Relaxed surfaces of CHf2S2 (P-3m1)

Miller indices refer to the conventional cell with roughly a = 3.4 Å, c = 8.8 Å. A slab's termination, or an adsorbate's site, needn't be the most stable one. Unless it was free, the lattice is the bulk crystal's, which may come from another functional.

A (0001) slab (CHf2S2), relaxed in RPBE:
5
Lattice="3.4435 0 0 -1.7218 2.9822 0 0 0 20.7597" pbc="T T F"
S 0 1.988 7.48
Hf 1.722 0.994 9.046
C 0 0 10.38
Hf 0 1.988 11.714
S 1.722 0.994 13.28

A (0001) slab with H added as an adsorbate (C4HHf8S8), relaxed in RPBE with the first 12 atoms held:
21
Lattice="6.887 0 0 -3.4435 5.9643 0 0 0 20.7597" pbc="T T F"
S 0 1.988 6.23
S 3.444 1.988 6.23
S -1.722 4.97 6.23
S 1.722 4.97 6.23
Hf 1.722 0.994 7.796
Hf 5.165 0.994 7.796
Hf 0 3.976 7.796
Hf 3.444 3.976 7.796
C 0 0 9.13
C 3.444 0 9.13
C -1.722 2.982 9.13
C 1.722 2.982 9.13
Hf -0.047 2.015 10.409
Hf 3.491 2.015 10.408
Hf -1.721 4.916 10.408
Hf 1.721 4.971 10.437
S 1.722 0.994 11.99
S 5.165 1.002 12.022
S -0.007 3.972 12.022
S 3.45 3.972 12.021
H 1.724 0.993 13.342

A (0001) slab with H added as an adsorbate (C4HHf8S8), relaxed in RPBE with the first 12 atoms held:
21
Lattice="6.887 0 0 -3.4435 5.9643 0 0 0 20.7597" pbc="T T F"
S 0 1.988 6.23
S 3.444 1.988 6.23
S -1.722 4.97 6.23
S 1.722 4.97 6.23
Hf 1.722 0.994 7.796
Hf 5.165 0.994 7.796
Hf 0 3.976 7.796
Hf 3.444 3.976 7.796
C 0 0 9.13
C 3.444 0 9.13
C -1.722 2.982 9.13
C 1.722 2.982 9.13
Hf -0.029 2.005 10.387
Hf 3.465 2.019 10.417
Hf -1.738 4.936 10.417
Hf 1.718 4.972 10.443
S 5.177 1.008 12.017
S -0.006 3.959 12.017
S 3.445 3.975 12.022
S 1.871 0.908 12.207
H 0.718 1.573 12.58
